Relaxed surfaces of Sc2Se3 (Fddd)

Miller indices refer to the conventional cell with roughly a = 10.8 Å, b = 7.7 Å, c = 22.9 Å. A slab's termination, or an adsorbate's site, needn't be the most stable one. Unless it was free, the lattice is the bulk crystal's, which may come from another functional.

A (013) slab (32 Sc and 48 Se atoms), relaxed in r2SCAN+rVV10:
80
Lattice="10.8185 0 0 0 16.2631 0 0 0 23.116" pbc="T T F"
Se 9.568 4.064 7.105
Se 6.66 12.195 7.105
Se 1.315 1.433 7.185
Se 4.094 9.565 7.185
Se 6.725 1.265 7.44
Se 9.502 9.396 7.44
Se 3.959 3.959 7.484
Se 1.294 6.772 7.482
Se 6.805 6.933 7.483
Se 1.45 12.09 7.484
Se 4.116 14.904 7.482
Se 9.423 15.065 7.483
Sc 3.922 1.375 7.641
Sc 1.324 4.009 7.637
Sc 1.487 9.507 7.641
Sc 4.085 12.141 7.637
Sc 9.515 1.447 7.656
Sc 9.406 6.676 7.668
Sc 6.713 9.578 7.656
Sc 6.822 14.808 7.668
Sc 4.06 4.101 10.141
Sc 6.72 6.765 10.12
Sc 1.349 12.233 10.141
Sc 9.508 14.897 10.12
Se 4.056 1.348 10.224
Sc 6.751 1.38 10.151
Se 9.443 1.357 10.243
Se 1.345 4.109 10.247
Sc 1.368 6.788 10.19
Se 4.037 6.782 10.227
Se 1.353 9.48 10.224
Se 6.785 9.489 10.243
Sc 9.477 9.512 10.151
Se 4.064 12.24 10.247
Se 1.372 14.914 10.227
Sc 4.042 14.92 10.19
Se 6.736 4.067 10.258
Se 9.464 6.796 10.252
Se 9.492 12.199 10.258
Se 6.764 14.928 10.252
Se 1.353 1.371 12.892
Se 6.785 1.361 12.873
Sc 1.368 4.062 12.926
Se 4.037 4.068 12.889
Se 9.464 4.054 12.864
Se 1.345 6.741 12.869
Se 6.736 6.783 12.858
Se 4.056 9.502 12.892
Se 9.443 9.493 12.873
Se 1.372 12.2 12.889
Sc 4.042 12.194 12.926
Se 6.764 12.186 12.864
Se 4.064 14.873 12.869
Se 9.492 14.914 12.858
Sc 9.477 1.339 12.965
Sc 6.72 4.085 12.996
Sc 4.06 6.749 12.975
Sc 6.751 9.47 12.965
Sc 9.508 12.217 12.996
Sc 1.349 14.881 12.975
Sc 9.406 4.174 15.448
Sc 6.822 12.305 15.448
Sc 1.487 1.344 15.475
Sc 6.713 1.272 15.46
Sc 1.324 6.841 15.479
Sc 9.515 9.403 15.46
Sc 3.922 9.475 15.475
Sc 4.085 14.973 15.479
Se 6.805 3.917 15.633
Se 1.294 4.078 15.634
Se 3.959 6.892 15.632
Se 9.423 12.049 15.633
Se 4.116 12.21 15.634
Se 1.45 15.023 15.632
Se 9.502 1.454 15.676
Se 6.725 9.585 15.676
Se 4.094 1.286 15.931
Se 1.315 9.417 15.931
Se 9.568 6.786 16.011
Se 6.66 14.918 16.011

A (100) slab (16 Sc and 24 Se atoms), relaxed in r2SCAN+rVV10:
40
Lattice="7.6782 0 0 -3.8391 11.4822 0 0 0 23.0505" pbc="T T F"
Se 2.769 1.044 7.115
Se 2.99 4.697 7.115
Se -1.063 8.591 7.418
Se 2.982 8.632 7.418
Se 6.795 1.048 7.454
Se -1.036 4.693 7.454
Sc 4.741 6.7 7.597
Sc -2.822 10.523 7.597
Sc 4.689 2.794 7.656
Sc 1.07 2.947 7.656
Sc -0.938 8.621 10.042
Sc 2.857 8.602 10.042
Sc 6.72 0.959 10.174
Se 0.946 2.878 10.242
Se 4.813 2.863 10.242
Sc -0.961 4.782 10.174
Se 0.936 6.712 10.183
Se 4.814 6.709 10.188
Se -2.895 10.514 10.188
Se 0.984 10.512 10.183
Se -0.946 8.604 12.809
Se 2.865 8.619 12.809
Se 2.895 0.968 12.862
Se 6.695 0.97 12.867
Se -0.936 4.771 12.867
Se 2.864 4.773 12.862
Sc 0.961 6.7 12.877
Sc 0.958 10.523 12.877
Sc 0.938 2.861 13.009
Sc 4.821 2.88 13.009
Sc -1.07 8.535 15.395
Sc 2.989 8.688 15.395
Sc 2.822 0.959 15.454
Sc 2.937 4.782 15.454
Se 4.696 2.85 15.632
Se 1.063 2.891 15.632
Se 1.036 6.789 15.596
Se 0.883 10.434 15.596
Se 4.689 6.785 15.936
Se -2.769 10.438 15.936

A (001) slab (8 Sc and 12 Se atoms), relaxed in r2SCAN+rVV10:
20
Lattice="6.6332 0 0 -2.1892 6.2615 0 0 0 24.4539" pbc="T T F"
Se 1.532 0.103 7.405
Se 4.007 3.028 7.405
Sc -0.547 1.565 7.777
Sc 2.769 1.565 9.268
Sc -1.642 4.696 9.256
Se 0.593 3.151 9.429
Se 2.756 6.241 9.429
Se 3.909 3.136 11.21
Se -0.56 6.257 11.21
Sc -0.547 1.565 11.382
Sc -1.642 4.696 13.072
Se 5.004 0.005 13.244
Se 0.535 3.126 13.244
Se 1.688 0.02 15.025
Se 3.851 3.11 15.025
Sc -0.547 1.565 15.198
Sc 1.675 4.696 15.186
Sc -1.642 4.696 16.676
Se 0.437 3.234 17.049
Se 2.912 6.158 17.049

A (135) slab (40 Sc and 60 Se atoms), relaxed in r2SCAN+rVV10:
100
Lattice="14.8342 0 0 -6.9297 14.6833 0 0 0 25.7366" pbc="T T F"
Se 11.283 6.979 7.079
Se 8.051 5.009 7.674
Se 4.654 3.305 7.907
Sc 4.66 12.493 8.044
Se 1.137 1.71 8.076
Se 12.582 0.085 8.209
Sc 9.069 7.322 8.338
Sc -2.771 8.949 8.343
Se 2.288 13.049 8.343
Se -1.471 11.231 8.514
Sc 5.67 5.663 8.595
Sc 2.293 4.028 8.722
Se 3.103 6.552 8.707
Se 9.784 9.989 8.664
Se -0.204 5.015 8.947
Sc -1.099 2.615 8.977
Se 6.583 8.122 8.999
Sc 10.043 0.807 9.196
Se 11.134 3.2 9.458
Sc -3.75 12.094 9.46
Se 7.694 1.671 9.567
Se -2.754 14.6 9.813
Sc 0.929 7.127 9.916
Sc 8.62 4.099 10.086
Se 8.628 13.08 10.111
Se 5.203 11.473 10.232
Sc 5.263 2.393 10.289
Se 1.74 9.744 10.328
Sc 1.767 0.829 10.51
Se -1.575 8.048 10.521
Se 9.603 6.547 10.808
Sc 6.216 13.963 10.838
Sc 2.612 12.238 10.936
Se 6.202 4.863 11.016
Sc -0.749 10.571 11.001
Se 2.789 3.234 11.164
Se -0.747 1.696 11.363
Sc 7.142 7.396 11.442
Se 10.657 0.005 11.571
Se 0.229 13.001 11.675
Se -3.226 11.428 11.911
Sc 11.572 2.549 12.097
Se 8.126 9.844 12.15
Se 4.695 8.207 12.324
Se 1.238 6.557 12.431
Sc -2.222 13.91 12.401
Se -2.248 4.936 12.637
Sc -5.671 12.267 12.641
Se 9.173 3.354 12.783
Sc 2.199 9.051 12.877
Sc 5.691 10.615 12.86
Se 5.647 1.629 12.954
Se 2.233 0.046 13.1
Sc -1.273 7.399 13.096
Sc 10.112 5.756 13.336
Se 6.652 13.109 13.306
Se 3.195 11.458 13.412
Sc 3.248 2.433 13.64
Se -0.236 9.822 13.586
Se -3.718 8.238 13.826
Se 7.66 6.664 14.062
Se 4.163 4.978 14.166
Sc 0.748 12.269 14.294
Se 0.732 3.286 14.373
Se 12.031 1.749 14.573
Se 8.617 0.119 14.721
Sc 8.639 9.094 14.736
Sc 5.278 7.428 14.8
Sc 1.674 5.703 14.898
Se -1.713 13.119 14.929
Sc -1.781 4.153 15.227
Se -5.369 11.618 15.215
Sc 9.557 2.589 15.448
Se 6.15 9.922 15.409
Se 2.687 8.193 15.505
Se -0.739 6.585 15.626
Sc 6.2 0.883 15.651
Sc 6.961 12.538 15.82
Se 10.643 5.066 15.924
Se 7.126 3.312 16.17
Se 3.685 1.783 16.278
Sc -3.194 7.572 16.277
Sc 4.777 4.176 16.54
Se 1.307 11.544 16.737
Sc 1.084 2.367 16.759
Se -6.741 14.65 16.79
Sc 12.527 0.955 17.015
Se 4.787 13.114 17.029
Se -1.894 9.676 17.073
Sc 2.22 14.002 17.142
Se 9.361 8.435 17.223
Se 5.602 6.616 17.394
Sc -4.173 10.716 17.393
Sc -1.179 12.343 17.398
Se 2.238 4.897 17.528
Se -1.151 3.272 17.661
Sc 3.229 7.172 17.693
Se 10.165 1.678 17.83
Se -0.161 14.657 18.063
Se -3.393 12.687 18.658

A (012) slab (32 Sc and 48 Se atoms), relaxed in r2SCAN+rVV10:
80
Lattice="10.8185 0 0 5.4093 13.8128 0 0 0 27.216" pbc="T T F"
Se 11.927 8.284 6.954
Se 6.984 8.568 7.427
Sc 9.57 8.251 7.763
Se 9.432 5.742 7.947
Se 4.096 5.952 7.99
Sc 12.132 6.037 8.112
Sc 6.837 6.072 8.202
Se 1.426 3.414 8.574
Se 6.7 3.41 8.633
Se 4.194 0.714 8.659
Sc 4.01 3.369 8.8
Se 9.375 0.722 9.125
Sc 6.756 0.785 9.288
Se 12.139 11.981 9.33
Se 6.756 11.997 9.55
Sc 14.741 12.031 9.735
Sc 9.547 12.183 9.763
Sc 6.791 9.362 9.983
Se 4.081 9.331 10.082
Se 9.499 9.492 10.088
Sc 4.046 6.66 10.619
Se 12.185 6.605 10.675
Se 6.738 6.652 10.716
Sc 12.14 3.937 11.15
Se 4.054 4.022 11.312
Sc 6.76 4.011 11.285
Se 9.443 3.977 11.257
Sc 9.462 1.338 11.724
Se 1.33 1.323 11.823
Se 6.744 1.381 11.832
Sc 6.752 12.464 12.211
Se 9.447 12.481 12.322
Se 14.876 12.468 12.285
Sc 4.058 9.813 12.737
Se 6.772 9.834 12.684
Sc 9.475 9.783 12.779
Se 12.177 9.822 12.815
Se 4.034 7.203 13.278
Sc 12.158 7.179 13.326
Se 9.487 7.179 13.382
Se 12.151 4.5 13.834
Se 6.785 4.475 13.938
Sc 9.479 4.499 13.89
Sc 1.344 1.896 14.437
Se 9.46 1.857 14.402
Se 4.047 1.845 14.532
Sc 6.76 1.866 14.479
Se 6.781 13.01 14.894
Se 12.171 13.023 14.931
Sc 9.476 13.027 15.005
Se 4.075 10.297 15.384
Se 9.488 10.356 15.393
Sc 12.175 10.34 15.492
Sc 4.058 7.668 15.931
Se 6.765 7.657 15.904
Se 12.194 7.702 15.959
Sc 9.497 7.742 16.066
Se 4.08 5.027 16.5
Se 9.452 5.074 16.541
Sc 6.772 5.019 16.597
Se 1.319 2.187 17.128
Se 6.737 2.348 17.134
Sc 4.027 2.317 17.233
Sc 6.681 13.308 17.453
Sc 12.306 13.46 17.481
Se 9.472 13.494 17.666
Sc 14.881 10.894 17.928
Se 14.908 13.511 17.886
Se 12.262 10.957 18.091
Sc 6.808 8.309 18.416
Se 4.119 8.269 18.583
Se 9.392 8.264 18.642
Se 6.624 10.965 18.557
Sc 3.982 5.607 19.014
Sc 9.505 5.642 19.104
Se 6.723 5.727 19.226
Se 12.205 5.937 19.269
Sc 12.067 3.428 19.453
Se 3.835 3.111 19.789
Se 9.71 3.394 20.262

A (112) slab (32 Sc and 48 Se atoms), relaxed in r2SCAN+rVV10 with the first 32 atoms held:
80
Lattice="6.6332 0 0 -2.2547 26.1569 0 0 0 25.8644" pbc="T T F"
Se 4.959 1.932 11.074
Se -0.545 8.448 11.116
Se 0.579 14.997 11.097
Se 1.64 21.56 11.055
Sc 0.564 6.041 11.547
Sc 1.658 12.58 11.547
Sc 2.753 19.16 11.569
Sc 3.848 25.7 11.569
Se 1.707 3.652 12.042
Se 3.832 16.744 12.019
Se -1.677 23.293 12
Se 2.771 10.181 12.061
Sc 2.786 1.196 12.471
Sc 3.88 7.735 12.471
Se 4.979 5.32 12.917
Se -0.535 11.843 12.947
Se 0.559 18.382 12.947
Se 1.63 24.938 12.917
Sc 0.564 9.428 13.394
Sc 1.658 15.967 13.394
Se 0.612 0.42 13.846
Se 1.673 6.982 13.804
Se 2.737 13.511 13.822
Se 3.866 20.028 13.864
Sc 2.786 4.583 14.318
Sc 3.88 11.122 14.318
Sc 4.975 17.621 14.295
Sc -0.564 24.16 14.295
Se 4.989 8.716 14.749
Se 3.865 2.166 14.767
Se -0.515 15.232 14.791
Se 0.549 21.761 14.81
Se 1.643 14.466 7.398
Se 2.781 21.065 7.382
Se 3.906 9.907 7.774
Se 4.843 16.421 8.111
Se 3.126 3.279 8.209
Sc 2.593 12.057 8.166
Sc 3.736 18.768 8.161
Se -0.524 22.934 8.343
Sc -0.424 14.125 8.92
Sc 0.656 20.694 8.89
Sc 3.777 1.072 8.991
Sc 4.771 7.829 9.009
Se 6.019 5.514 9.169
Se 2.74 24.778 9.243
Se 1.573 18.131 9.319
Se 0.418 11.648 9.367
Sc 2.787 15.607 9.553
Sc 3.893 22.3 9.563
Se 3.903 13.264 10.09
Se -1.657 19.856 10.133
Se 1.644 0.248 10.176
Se 2.723 6.849 10.171
Sc 3.931 4.424 10.415
Sc 0.511 23.993 10.592
Sc 1.678 19.328 15.273
Sc 0.513 12.74 15.449
Se 1.721 10.314 15.693
Se 2.8 16.916 15.689
Se 3.846 23.465 15.732
Se 0.541 3.899 15.774
Sc 1.657 1.556 16.312
Sc -1.704 21.021 16.302
Se 4.026 5.515 16.498
Se 0.616 25.19 16.545
Se -0.551 18.542 16.621
Se 5.058 11.65 16.695
Sc 4.868 3.039 16.945
Sc -0.327 9.335 16.855
Sc 0.667 16.092 16.873
Sc 1.533 22.627 16.974
Se 2.713 20.386 17.522
Sc 1.851 5.107 17.699
Se 1.318 13.885 17.655
Sc -1.547 24.552 17.703
Se 6.235 0.743 17.753
Se 0.538 7.256 18.09
Se 2.801 2.697 18.466
Se -0.592 22.256 18.483

A (113) slab (24 Sc and 36 Se atoms), relaxed in r2SCAN+rVV10:
60
Lattice="6.6332 0 0 -0.0327 14.8342 0 0 0 28.2575" pbc="T T F"
Se 5.397 13.353 6.95
Se 3.809 3.264 7.395
Se 1.686 7.901 7.41
Sc 4.558 0.727 7.734
Sc 2.505 5.462 7.836
Se 0.276 4.733 8.586
Se 4.99 9.682 8.631
Sc 3.904 12.277 8.688
Sc 6.204 7.243 8.82
Se 2.53 14.528 8.863
Sc 2.774 8.706 9.765
Se 1.659 11.135 9.835
Se 5.954 1.257 9.887
Sc 4.863 3.695 9.868
Se 3.908 6.218 9.866
Se 0.575 7.758 11.103
Sc 6.073 10.213 11.072
Se 4.935 12.631 11.091
Sc 3.761 0.26 11.15
Se 2.691 2.732 11.161
Se 3.85 9.177 12.227
Sc 0.483 1.711 12.317
Se 6.026 4.142 12.301
Sc 2.739 11.613 12.287
Se 1.582 14.083 12.385
Se 4.913 0.752 13.549
Sc 3.84 3.207 13.546
Sc 1.691 8.163 13.506
Se 0.569 10.606 13.493
Se 2.766 5.703 13.557
Se 1.613 2.226 14.701
Sc 0.538 4.721 14.712
Se 6.099 7.177 14.708
Se 3.777 12.157 14.764
Sc 2.655 14.6 14.751
Sc 3.895 6.218 15.941
Se 2.764 8.68 15.872
Se 4.986 3.786 15.957
Sc 1.606 11.15 15.971
Se 0.496 13.586 16.031
Se 1.687 5.197 17.097
Sc 0.617 7.669 17.107
Se 3.804 0.171 17.154
Se 6.044 10.132 17.167
Sc 4.905 12.55 17.186
Se 0.471 1.71 18.391
Sc 6.149 4.233 18.389
Se 5.057 6.672 18.37
Se 2.686 11.628 18.422
Sc 1.571 14.057 18.493
Sc 4.807 0.686 19.438
Se 1.815 8.235 19.394
Sc 0.442 10.486 19.57
Se 5.989 13.081 19.626
Se 4.102 3.196 19.671
Sc 1.874 2.466 20.422
Sc 6.454 7.201 20.524
Se 2.692 0.028 20.847
Se 0.57 4.665 20.863
Se 5.582 9.41 21.307
